Relaxed structures from a DFT study of these cases:
- Mo(C6H6)2 adsorbed on β-Si3N4(0001) with 6.0 OH and 6.0 NH per nm²
- the reaction O-H* + Mo(C6H6)2 → O-Mo(C6H6)(C6H6·H)* on β-Si3N4(0001) with 6.0 OH and 6.0 NH per nm²
- the reaction N-H* + Mo(C6H6)2 → N-Mo(C6H6)(C6H6·H)* on β-Si3N4(0001) with 6.0 OH and 6.0 NH per nm²
- the reaction Mo(C6H6)2 → Mo(C6H6)* + C6H6 on β-Si3N4(0001) with 6.0 OH and 6.0 NH per nm²

They can include metastable forms and reference structures, such as a clean host or a free molecule. Learned potentials proposed many of the starting structures, and made any amorphous part.

A slab (C12H48MoN60O9Si45), relaxed in r2SCAN+rVV10 with the first 60 atoms held:
175
Lattice="13.1581 0 0 -6.5791 11.3953 0 0 0 30" pbc="T T F"
H 10.907 0.976 6
H 6.859 1.361 6
H 1.971 1.461 6
H 4.328 4.775 6
H 0.28 5.159 6
H 8.55 5.26 6
H -2.251 8.573 6
H 6.859 8.958 6
H 1.971 9.058 6
H 4.546 1.866 6.36
H -0.657 2.727 6.36
H 9.268 3.005 6.359
H -2.033 5.664 6.36
H 5.922 6.525 6.36
H 2.69 6.803 6.359
H 4.546 9.463 6.36
H -0.657 10.323 6.36
H -3.89 10.602 6.359
N 8.772 0 7.197
Si 10.487 0.212 7.197
Si 7.731 1.378 7.197
Si 1.52 2.207 7.197
N -0.203 2.392 7.197
N 4.609 2.426 7.197
N 8.752 2.779 7.197
N 2.193 3.798 7.197
Si 3.908 4.011 7.197
Si 1.152 5.177 7.197
Si 8.099 6.006 7.197
N -1.97 6.225 7.197
N 6.376 6.19 7.197
N 2.173 6.577 7.197
N -4.386 7.597 7.197
Si -2.672 7.809 7.197
Si 7.731 8.975 7.197
Si 1.52 9.804 7.197
N -0.203 9.989 7.197
N 4.609 10.023 7.197
N -4.406 10.375 7.197
N 4.386 0 8.649
N 10.985 1.02 8.649
N 1.97 1.372 8.649
N 6.782 1.406 8.649
Si 5.059 1.591 8.649
Si -1.152 2.42 8.649
Si 9.251 3.586 8.649
N -2.193 3.798 8.649
N 4.406 4.818 8.649
N 0.203 5.205 8.649
N 8.549 5.171 8.649
Si -1.52 5.39 8.649
Si 5.427 6.218 8.649
Si 2.672 7.384 8.649
N 4.386 7.597 8.649
N -2.173 8.617 8.649
N 1.97 8.969 8.649
N 6.782 9.003 8.649
Si 5.059 9.188 8.649
Si -1.152 10.017 8.649
Si -3.908 11.183 8.649
Si 10.486 0.201 10.098
Si 7.74 1.39 10.094
Si 1.508 2.21 10.094
N -0.219 2.391 10.097
N 4.614 2.411 10.099
N 8.762 2.792 10.098
N 2.194 3.8 10.122
Si 3.914 3.999 10.1
Si 1.16 5.19 10.102
Si 8.084 6.008 10.098
N -1.964 6.206 10.103
N 6.357 6.201 10.101
N 2.192 6.587 10.1
N -4.387 7.598 10.12
Si -2.665 7.793 10.098
Si 7.738 8.987 10.099
Si 1.504 9.804 10.096
N -0.221 9.99 10.1
N 4.615 10.009 10.105
N -4.39 10.386 10.1
N 2.189 11.393 10.109
N 10.971 1.005 11.547
N 1.972 1.381 11.537
N 6.797 1.424 11.542
N 8.524 5.176 11.548
N 1.943 8.967 11.544
Si 5.081 1.589 11.562
Si -1.163 2.399 11.561
Si 9.244 3.604 11.562
N 4.418 4.799 11.551
N 0.223 5.225 11.554
Si -1.498 5.378 11.567
Si 5.415 6.212 11.566
Si 2.666 7.398 11.566
N -2.165 8.591 11.551
N 6.801 9.036 11.555
Si 5.079 9.2 11.577
Si -1.162 9.997 11.565
Si -3.902 11.201 11.555
N 10.964 3.794 11.659
N 4.388 7.609 11.677
N -2.186 11.393 11.665
N -0.138 2.393 12.92
Si 10.457 0.243 13.016
Si 7.73 1.355 13.004
Si 1.545 2.228 12.993
N 4.579 2.449 12.967
N 8.744 2.737 12.964
Si 3.902 4.024 13.021
Si 1.146 5.147 13.029
Si 8.12 6.018 13.014
N -2.007 6.239 12.971
N 6.417 6.221 12.97
N 2.178 6.524 12.968
Si -2.682 7.813 13.017
Si 7.735 8.957 13.019
Si 1.534 9.807 13.006
N -0.171 9.998 12.975
N 4.584 10.068 12.999
N -4.391 10.338 12.979
N -4.381 7.6 13.14
N 2.181 11.385 13.1
N 2.206 3.797 13.161
H 4.134 1.827 13.642
H 9.497 2.668 13.648
H -2.456 5.617 13.644
H 2.942 6.442 13.638
H 6.115 6.935 13.633
H 4.09 9.445 13.64
H -3.609 10.21 13.625
H -0.465 10.719 13.634
H -0.594 2.761 13.746
H 1.96 0.365 14.016
H 5.281 5.207 14.24
O 10.824 1.212 14.276
O 2.076 1.316 14.256
O 6.771 1.296 14.321
H 6.063 1.956 14.302
H 8.436 4.251 14.273
O 4.369 4.886 14.327
O 0.191 5.126 14.348
O 8.643 5.197 14.324
H -0.536 5.764 14.289
H 1.88 8.044 14.263
O -2.234 8.684 14.324
O 6.754 8.898 14.32
H -1.315 8.993 14.258
O 2.079 8.992 14.312
H 6.013 9.522 14.251
H -0.02 0.144 15.038
H 11.378 0.928 15.016
H 4.649 0.123 15.277
H -0.071 2.648 15.714
H 4.595 2.559 15.897
C 0.018 0.458 16.076
C 4.257 0.425 16.241
C 0.033 1.845 16.434
C 4.235 1.807 16.588
Mo 2.102 1.018 16.668
H -2.953 9.81 16.762
H 7.034 9.893 16.843
C -2.949 10.849 17.057
C -6.261 10.932 17.118
C 0.347 2.11 17.794
C 3.587 2.235 17.77
H 3.536 3.287 18.011
H 0.497 3.145 18.077
C -3.52 11.276 18.308
C 6.399 11.265 18.463
C 3.049 1.243 18.663
C -0.167 1.166 18.803
H -4.02 10.56 18.947
H 5.994 10.49 19.104
H 2.536 1.548 19.566
H -0.564 1.535 19.742

A slab (C6H42MoN60O9Si45), relaxed in r2SCAN+rVV10 with the first 60 atoms held:
163
Lattice="13.1581 0 0 -6.5791 11.3953 0 0 0 30" pbc="T T F"
H 10.907 0.976 6
H 6.859 1.361 6
H 1.971 1.461 6
H 4.328 4.775 6
H 0.28 5.159 6
H 8.55 5.26 6
H -2.251 8.573 6
H 6.859 8.958 6
H 1.971 9.058 6
H 4.546 1.866 6.36
H -0.657 2.727 6.36
H 9.269 3.005 6.359
H -2.033 5.664 6.36
H 5.922 6.525 6.36
H 2.689 6.803 6.359
H 4.546 9.463 6.36
H -0.657 10.323 6.36
H -3.89 10.602 6.359
N 8.772 0 7.197
Si 10.487 0.212 7.197
Si 7.731 1.379 7.197
Si 1.52 2.207 7.197
N -0.203 2.392 7.197
N 4.609 2.426 7.197
N 8.752 2.779 7.197
N 2.193 3.798 7.197
Si 3.908 4.011 7.197
Si 1.152 5.177 7.197
Si 8.099 6.006 7.197
N -1.97 6.225 7.197
N 6.376 6.191 7.197
N 2.173 6.577 7.197
N -4.386 7.597 7.197
Si -2.672 7.809 7.197
Si 7.731 8.975 7.197
Si 1.52 9.804 7.197
N -0.203 9.989 7.197
N 4.609 10.023 7.197
N -4.406 10.375 7.197
N 4.386 0 8.649
N 10.985 1.02 8.649
N 1.97 1.372 8.649
N 6.783 1.406 8.649
Si 5.059 1.591 8.649
Si -1.152 2.42 8.649
Si 9.251 3.586 8.649
N -2.193 3.799 8.649
N 4.406 4.818 8.649
N 0.203 5.205 8.649
N 8.549 5.171 8.649
Si -1.52 5.389 8.649
Si 5.427 6.218 8.649
Si 2.672 7.384 8.649
N 4.386 7.597 8.649
N -2.173 8.617 8.649
N 1.97 8.969 8.649
N 6.782 9.003 8.649
Si 5.059 9.188 8.649
Si -1.152 10.017 8.649
Si -3.908 11.183 8.649
N 8.773 0.001 10.12
Si 10.493 0.2 10.099
Si 7.741 1.392 10.098
Si 1.506 2.209 10.099
N -0.221 2.396 10.102
N 4.618 2.412 10.098
N 8.768 2.791 10.101
N 2.192 3.8 10.115
Si 3.912 3.996 10.096
Si 1.159 5.188 10.097
Si 8.084 6.007 10.101
N -1.97 6.204 10.098
N 6.358 6.194 10.101
N 2.183 6.59 10.099
N -4.386 7.597 10.127
Si -2.664 7.795 10.101
Si 7.743 8.989 10.096
Si 1.503 9.807 10.097
N -0.221 9.992 10.1
N 4.61 10.004 10.098
N -4.393 10.39 10.098
N 1.947 1.381 11.547
N 4.413 4.791 11.549
N 0.215 5.227 11.546
N 1.944 8.974 11.549
N 6.794 9.015 11.546
N 4.395 0.007 11.649
N 11.006 0.984 11.555
N 6.806 1.432 11.55
Si 5.085 1.591 11.561
Si -1.159 2.4 11.57
Si 9.245 3.603 11.567
N 8.516 5.172 11.556
Si -1.507 5.385 11.562
Si 5.411 6.199 11.563
Si 2.658 7.401 11.562
N -2.158 8.585 11.553
Si 5.073 9.172 11.55
Si -1.169 10.001 11.565
Si -3.905 11.208 11.563
N 10.967 3.793 11.665
N 4.38 7.59 11.659
N -4.354 10.289 12.922
Si 10.476 0.214 13.021
Si 7.736 1.354 13.017
Si 1.54 2.205 13.022
N -0.168 2.41 12.988
N 4.57 2.445 12.969
N 8.764 2.727 12.972
Si 3.882 4.016 13.013
Si 1.146 5.158 13.011
Si 8.11 6.01 13.027
N -2.031 6.239 12.96
N 6.407 6.22 12.97
N 2.169 6.535 12.97
Si -2.693 7.825 13.029
Si 7.753 8.966 12.996
Si 1.531 9.813 13.015
N -0.168 10.017 12.969
N 4.562 10.014 12.978
N 2.184 3.801 13.128
N 2.2 11.389 13.141
N 8.76 7.592 13.176
H 4.094 1.815 13.618
H 9.531 2.642 13.639
H -0.462 3.147 13.631
H -2.477 5.617 13.633
H 2.938 6.442 13.634
H 4.026 9.399 13.595
H -0.483 10.716 13.642
H 6.074 6.893 13.658
H -3.722 10.39 13.72
H 5.898 9.59 13.966
O 2.127 1.31 14.231
H 11.85 1.414 14.238
H 6.022 1.944 14.246
O 10.945 1.068 14.327
O 6.755 1.312 14.319
H 8.434 4.225 14.258
O 4.325 4.883 14.325
O 0.166 5.11 14.316
H 5.255 5.153 14.295
O 8.62 5.174 14.331
H -0.555 5.757 14.263
H 1.865 8.039 14.259
O -2.196 8.645 14.342
H -1.282 8.957 14.259
O 2.067 8.986 14.316
O 6.731 9.144 14.282
H 1.949 1.251 15.269
Mo -5.445 10.843 15.646
H -2.597 10.988 16.475
H -3.633 8.71 16.577
C -3.619 10.874 16.825
C -4.205 9.573 16.896
C 2.19 0.632 17.173
H 2.645 1.62 17.176
H 7.134 8.452 17.29
C 7.605 9.428 17.326
C 0.819 0.472 17.554
C 6.821 10.568 17.636
H 0.211 1.349 17.747
H 5.773 10.457 17.89

A slab (C6H42MoN60O9Si45), relaxed in r2SCAN+rVV10 with the first 60 atoms held:
163
Lattice="13.1581 0 0 -6.5791 11.3953 0 0 0 30" pbc="T T F"
H 10.907 0.976 6
H 6.859 1.361 6
H 1.971 1.461 6
H 4.328 4.775 6
H 0.28 5.159 6
H 8.55 5.26 6
H -2.251 8.573 6
H 6.859 8.958 6
H 1.971 9.058 6
H 4.546 1.866 6.36
H -0.657 2.727 6.36
H 9.269 3.005 6.359
H -2.033 5.664 6.36
H 5.922 6.525 6.36
H 2.689 6.803 6.359
H 4.546 9.463 6.36
H -0.657 10.323 6.36
H -3.89 10.602 6.359
N 8.772 0 7.197
Si 10.487 0.212 7.197
Si 7.731 1.379 7.197
Si 1.52 2.207 7.197
N -0.203 2.392 7.197
N 4.609 2.426 7.197
N 8.752 2.779 7.197
N 2.193 3.798 7.197
Si 3.908 4.011 7.197
Si 1.152 5.177 7.197
Si 8.099 6.006 7.197
N -1.97 6.225 7.197
N 6.376 6.191 7.197
N 2.173 6.577 7.197
N -4.386 7.597 7.197
Si -2.672 7.809 7.197
Si 7.731 8.975 7.197
Si 1.52 9.804 7.197
N -0.203 9.989 7.197
N 4.609 10.023 7.197
N -4.406 10.375 7.197
N 4.386 0 8.649
N 10.985 1.02 8.649
N 1.97 1.372 8.649
N 6.783 1.406 8.649
Si 5.059 1.591 8.649
Si -1.152 2.42 8.649
Si 9.251 3.586 8.649
N -2.193 3.799 8.649
N 4.406 4.818 8.649
N 0.203 5.205 8.649
N 8.549 5.171 8.649
Si -1.52 5.389 8.649
Si 5.427 6.218 8.649
Si 2.672 7.384 8.649
N 4.386 7.597 8.649
N -2.173 8.617 8.649
N 1.97 8.969 8.649
N 6.782 9.003 8.649
Si 5.059 9.188 8.649
Si -1.152 10.017 8.649
Si -3.908 11.183 8.649
Si 10.494 0.197 10.097
Si 7.741 1.387 10.099
Si 1.506 2.207 10.1
N -0.22 2.392 10.098
N 4.619 2.418 10.101
N 8.76 2.792 10.101
N 2.189 3.798 10.117
Si 3.908 4.003 10.096
Si 1.158 5.189 10.098
Si 8.082 6.009 10.1
N -1.971 6.203 10.095
N 6.357 6.196 10.101
N 2.182 6.592 10.099
N -4.386 7.598 10.124
Si -2.665 7.794 10.099
Si 7.744 8.993 10.101
Si 1.506 9.805 10.095
N -0.217 9.989 10.095
N 4.616 10.005 10.1
N -4.39 10.394 10.103
N 2.195 11.394 10.119
N 4.382 4.821 11.54
N 0.214 5.229 11.547
N -2.155 8.582 11.548
N 1.95 8.975 11.546
N 4.407 0.005 11.635
N 10.999 0.988 11.551
N 1.956 1.381 11.556
N 6.808 1.413 11.56
Si 5.083 1.595 11.564
Si -1.167 2.404 11.558
Si 9.238 3.609 11.564
N 8.511 5.176 11.556
Si -1.508 5.381 11.558
Si 5.409 6.206 11.561
Si 2.664 7.401 11.562
N 6.807 9.028 11.557
Si 5.086 9.18 11.557
Si -1.166 9.997 11.554
Si -3.891 11.207 11.569
N 10.958 3.792 11.653
N 4.385 7.601 11.661
N -0.166 2.425 12.949
N 4.59 2.48 12.934
N -4.334 10.309 12.943
Si 10.489 0.217 13.019
Si 7.745 1.352 13.005
Si 1.531 2.226 13.005
N 8.763 2.73 12.976
Si 3.893 4.024 13.008
Si 1.142 5.162 13.015
Si 8.109 6.023 13.026
N -2.037 6.227 12.952
N 6.406 6.226 12.967
N 2.168 6.539 12.971
Si -2.686 7.818 13.023
Si 7.764 8.988 13.018
Si 1.539 9.813 13.007
N -0.16 10.015 12.956
N 4.573 10.025 12.979
N 2.192 3.806 13.144
N 2.211 11.391 13.145
N 8.766 7.602 13.176
H 9.545 2.642 13.625
H -0.494 3.095 13.642
H -2.485 5.608 13.626
H 2.935 6.448 13.637
H 4.058 9.409 13.61
H -0.505 10.696 13.629
H 6.07 6.899 13.654
H 4.847 2.04 13.81
H -3.701 10.399 13.753
H 5.936 9.631 14.01
H 8.423 4.23 14.236
H -1.225 8.917 14.209
O 10.919 1.076 14.338
O 6.718 1.324 14.298
O 4.337 4.866 14.335
O 0.168 5.12 14.323
H 5.268 5.132 14.31
O 8.615 5.177 14.326
H -0.559 5.761 14.267
H 1.86 8.048 14.268
O -2.139 8.615 14.326
O 2.06 8.996 14.322
O 6.749 9.151 14.304
H 11.86 1.305 14.364
O 1.89 1.356 14.352
H 7.12 1.056 15.131
H 2.419 1.762 15.05
Mo -5.198 10.847 15.657
H -2.28 10.531 16.151
H -3.634 8.415 16.335
C -3.274 10.557 16.591
C -4.034 9.346 16.718
H 3.344 1.319 16.985
C 2.764 0.398 17.067
H 7.228 8.482 17.333
C -5.327 9.383 17.305
C 1.439 0.435 17.596
C -5.894 10.622 17.712
H 0.991 1.384 17.876
H 6.241 10.66 18.072

A slab (C12H48MoN60O9Si45), relaxed in r2SCAN+rVV10 with the first 60 atoms held:
175
Lattice="13.1581 0 0 -6.5791 11.3953 0 0 0 30" pbc="T T F"
H 10.907 0.976 6
H 6.859 1.361 6
H 1.971 1.461 6
H 4.328 4.775 6
H 0.28 5.159 6
H 8.55 5.26 6
H -2.251 8.573 6
H 6.859 8.958 6
H 1.971 9.058 6
H 4.546 1.866 6.36
H -0.657 2.727 6.36
H 9.268 3.005 6.359
H -2.033 5.664 6.36
H 5.922 6.525 6.36
H 2.69 6.803 6.359
H 4.546 9.463 6.36
H -0.657 10.323 6.36
H -3.89 10.602 6.359
N 8.772 0 7.197
Si 10.487 0.212 7.197
Si 7.731 1.378 7.197
Si 1.52 2.207 7.197
N -0.203 2.392 7.197
N 4.609 2.426 7.197
N 8.752 2.779 7.197
N 2.193 3.798 7.197
Si 3.908 4.011 7.197
Si 1.152 5.177 7.197
Si 8.099 6.006 7.197
N -1.97 6.225 7.197
N 6.376 6.19 7.197
N 2.173 6.577 7.197
N -4.386 7.597 7.197
Si -2.672 7.809 7.197
Si 7.731 8.975 7.197
Si 1.52 9.804 7.197
N -0.203 9.989 7.197
N 4.609 10.023 7.197
N -4.406 10.375 7.197
N 4.386 0 8.649
N 10.985 1.02 8.649
N 1.97 1.372 8.649
N 6.782 1.406 8.649
Si 5.059 1.591 8.649
Si -1.152 2.42 8.649
Si 9.251 3.586 8.649
N -2.193 3.798 8.649
N 4.406 4.818 8.649
N 0.203 5.205 8.649
N 8.549 5.171 8.649
Si -1.52 5.39 8.649
Si 5.427 6.218 8.649
Si 2.672 7.384 8.649
N 4.386 7.597 8.649
N -2.173 8.617 8.649
N 1.97 8.969 8.649
N 6.782 9.003 8.649
Si 5.059 9.188 8.649
Si -1.152 10.017 8.649
Si -3.908 11.183 8.649
N 8.769 0.007 10.12
Si 10.491 0.196 10.096
Si 7.726 1.397 10.105
Si 1.505 2.213 10.079
N -0.218 2.401 10.091
N 4.614 2.4 10.13
N 8.763 2.794 10.099
N 2.193 3.797 10.12
Si 3.919 3.989 10.104
Si 1.164 5.19 10.096
Si 8.088 6.012 10.095
N -1.953 6.215 10.101
N 6.362 6.192 10.099
N 2.183 6.591 10.098
N -4.382 7.6 10.118
Si -2.661 7.799 10.099
Si 7.739 8.984 10.099
Si 1.508 9.809 10.095
N -0.216 9.996 10.096
N 4.614 10.002 10.103
N -4.387 10.379 10.094
N 11.013 0.99 11.543
N 1.935 1.358 11.517
Si -1.169 2.41 11.544
Si 9.258 3.622 11.547
N 8.566 5.199 11.537
N 1.948 8.974 11.545
Si -3.895 11.191 11.543
N 6.794 1.439 11.566
N -2.181 3.807 11.645
N 4.395 4.797 11.557
N 0.232 5.221 11.553
Si -1.488 5.392 11.561
Si 5.419 6.193 11.567
Si 2.667 7.4 11.563
N -2.153 8.597 11.551
N 6.806 9.029 11.556
Si 5.083 9.17 11.565
Si -1.156 10.013 11.559
Si 5.057 1.614 11.662
N 4.386 7.589 11.653
N -2.188 11.393 11.659
Si 1.519 2.228 12.938
N -0.175 2.434 12.949
N 6.45 6.202 12.918
Si 10.499 0.212 13.01
Si 7.781 1.371 12.988
N 8.797 2.749 12.953
Si 3.935 3.973 13.014
Si 1.17 5.156 13.017
Si 8.128 6.024 13.007
N -1.989 6.244 12.978
N 2.175 6.533 12.965
Si -2.667 7.821 13.019
Si 7.725 8.943 13.031
Si 1.549 9.825 13.002
N -0.157 10.031 12.969
N 4.588 10.028 12.976
N -4.393 10.342 12.979
N 8.805 0.003 13.112
N 4.543 2.391 13.111
N 2.202 3.776 13.155
N -4.362 7.607 13.152
H 9.569 2.662 13.612
H -0.46 3.168 13.596
H -2.471 5.623 13.628
H 4.118 9.412 13.641
H -3.583 10.186 13.587
H -0.45 10.768 13.612
H 2.913 6.503 13.667
H 5.964 6.375 13.79
H 1.862 0.269 13.905
O 1.935 1.24 14.202
H 11.87 1.406 14.219
H 6.069 1.907 14.212
H 8.444 4.244 14.225
H -0.537 5.744 14.247
H -1.292 9.043 14.194
H 6.016 9.558 14.235
O 10.961 1.076 14.318
O 6.858 1.337 14.317
O 4.391 4.947 14.265
O 0.189 5.101 14.327
O 8.644 5.191 14.316
O -2.198 8.703 14.315
O 2.084 9.055 14.33
H 1.848 8.124 14.431
O 6.785 8.977 14.358
H 4.33 4.465 15.105
Mo 3.791 1.746 15.179
H 4.781 6.811 16.02
H 2.579 5.62 16.13
H -0.678 11.374 16.258
C 3.907 7.325 16.407
C 5.117 0.668 16.538
H 6.42 2.402 16.535
C 2.669 6.644 16.473
H -3.026 10.541 16.594
C 3.778 0.196 16.73
C 5.417 2.047 16.724
H 2.697 10.282 16.71
C 4.027 8.619 16.817
H 4.988 9.118 16.757
C 4.366 2.98 16.915
H 4.584 4.037 17.026
C 1.537 7.302 17.006
H 1.731 0.777 17.091
C 2.759 1.116 17.077
C 3.018 2.511 17.078
H 0.599 6.762 17.073
H 2.212 3.221 17.21
C 2.865 9.392 17.343
C 1.606 8.595 17.431
H 0.727 9.083 17.838
H 3.111 9.825 18.327

A slab (C12H48MoN60O9Si45), relaxed in r2SCAN+rVV10 with the first 60 atoms held:
175
Lattice="13.1581 0 0 -6.5791 11.3953 0 0 0 30" pbc="T T F"
H 10.907 0.976 6
H 6.859 1.361 6
H 1.971 1.461 6
H 4.328 4.775 6
H 0.28 5.159 6
H 8.55 5.26 6
H -2.251 8.573 6
H 6.859 8.958 6
H 1.971 9.058 6
H 4.546 1.866 6.36
H -0.657 2.727 6.36
H 9.268 3.005 6.359
H -2.033 5.664 6.36
H 5.922 6.525 6.36
H 2.69 6.803 6.359
H 4.546 9.463 6.36
H -0.657 10.323 6.36
H -3.89 10.602 6.359
N 8.772 0 7.197
Si 10.487 0.212 7.197
Si 7.731 1.378 7.197
Si 1.52 2.207 7.197
N -0.203 2.392 7.197
N 4.609 2.426 7.197
N 8.752 2.779 7.197
N 2.193 3.798 7.197
Si 3.908 4.011 7.197
Si 1.152 5.177 7.197
Si 8.099 6.006 7.197
N -1.97 6.225 7.197
N 6.376 6.19 7.197
N 2.173 6.577 7.197
N -4.386 7.597 7.197
Si -2.672 7.809 7.197
Si 7.731 8.975 7.197
Si 1.52 9.804 7.197
N -0.203 9.989 7.197
N 4.609 10.023 7.197
N -4.406 10.375 7.197
N 4.386 0 8.649
N 10.985 1.02 8.649
N 1.97 1.372 8.649
N 6.782 1.406 8.649
Si 5.059 1.591 8.649
Si -1.152 2.42 8.649
Si 9.251 3.586 8.649
N -2.193 3.798 8.649
N 4.406 4.818 8.649
N 0.203 5.205 8.649
N 8.549 5.171 8.649
Si -1.52 5.39 8.649
Si 5.427 6.218 8.649
Si 2.672 7.384 8.649
N 4.386 7.597 8.649
N -2.173 8.617 8.649
N 1.97 8.969 8.649
N 6.782 9.003 8.649
Si 5.059 9.188 8.649
Si -1.152 10.017 8.649
Si -3.908 11.183 8.649
N 8.772 -0.001 10.115
Si 10.491 0.198 10.098
Si 7.741 1.39 10.098
Si 1.503 2.209 10.097
N -0.221 2.398 10.097
N 4.614 2.408 10.102
N 8.763 2.792 10.1
N 2.193 3.797 10.124
Si 3.914 3.997 10.101
Si 1.161 5.19 10.099
Si 8.082 6.008 10.098
N -1.964 6.209 10.1
N 6.356 6.195 10.102
N 2.188 6.589 10.1
N -4.387 7.597 10.118
Si -2.666 7.796 10.098
Si 7.74 8.987 10.098
Si 1.505 9.806 10.098
N -0.22 9.993 10.1
N 4.615 10.006 10.101
N -4.39 10.387 10.1
N 10.993 0.997 11.546
N 1.938 1.372 11.55
N 8.519 5.176 11.549
N -2.166 8.595 11.549
N 1.945 8.972 11.548
N 6.802 1.426 11.55
Si 5.084 1.59 11.566
Si -1.173 2.409 11.555
Si 9.239 3.606 11.564
N 4.411 4.793 11.554
N 0.221 5.227 11.55
Si -1.5 5.386 11.563
Si 5.412 6.203 11.567
Si 2.667 7.403 11.564
N 6.802 9.03 11.552
Si 5.08 9.187 11.567
Si -1.158 10.001 11.568
Si -3.905 11.201 11.557
N 4.391 0.001 11.663
N 10.959 3.802 11.657
N 4.388 7.599 11.665
N -0.176 2.435 12.95
Si 10.476 0.225 13.016
Si 7.736 1.356 13.016
Si 1.516 2.227 13.003
N 4.57 2.449 12.966
N 8.753 2.738 12.971
Si 3.889 4.018 13.025
Si 1.15 5.159 13.02
Si 8.115 6.019 13.016
N -2.009 6.243 12.969
N 6.411 6.218 12.972
N 2.182 6.527 12.966
Si -2.687 7.817 13.013
Si 7.731 8.958 13.019
Si 1.543 9.815 13.016
N -0.161 10.009 12.971
N 4.581 10.049 12.972
N -4.39 10.336 12.979
N 8.78 0 13.126
N -4.385 7.6 13.132
N 2.189 3.793 13.162
H 9.519 2.654 13.64
H -0.501 3.117 13.632
H -2.468 5.624 13.638
H 2.944 6.449 13.639
H 6.102 6.924 13.64
H 4.13 9.431 13.646
H -3.596 10.195 13.608
H 4.17 1.82 13.66
H -0.477 10.699 13.655
H 1.91 0.337 14.016
O 10.91 1.09 14.33
O 1.986 1.292 14.269
O 6.788 1.279 14.337
H 8.449 4.252 14.272
O 4.344 4.885 14.33
O 0.172 5.137 14.323
H 5.262 5.193 14.263
O 8.647 5.2 14.322
H -0.549 5.782 14.257
H 1.864 8.052 14.285
O -2.262 8.686 14.325
O 6.768 8.913 14.332
H -1.342 8.986 14.325
O 2.079 8.996 14.321
H 6.065 9.578 14.311
H 11.845 1.339 14.351
H 6.09 1.943 14.389
H 4.091 0.293 15.013
H -0.335 3.011 15.742
C 3.926 0.429 16.089
H 4.908 2.388 16.288
H -3.574 9.872 16.424
Mo 2.136 1.472 16.618
C 0.246 2.66 16.586
H 1.532 4.416 16.584
H 12.355 0.757 16.756
C 4.577 1.499 16.82
C -3.054 10.699 16.896
C 1.311 3.475 17.069
C -0.028 1.392 17.167
C 5.091 1.273 18.104
C 0.792 0.924 18.238
C 2.092 3.011 18.168
C -2.579 10.538 18.191
H 2.947 3.588 18.495
H 5.699 2.043 18.566
H -5.934 11.322 18.628
H -2.847 9.64 18.737
C 4.827 0.098 18.79
C 1.821 1.753 18.774
H 2.482 1.369 19.541
H -1.348 11.329 19.78
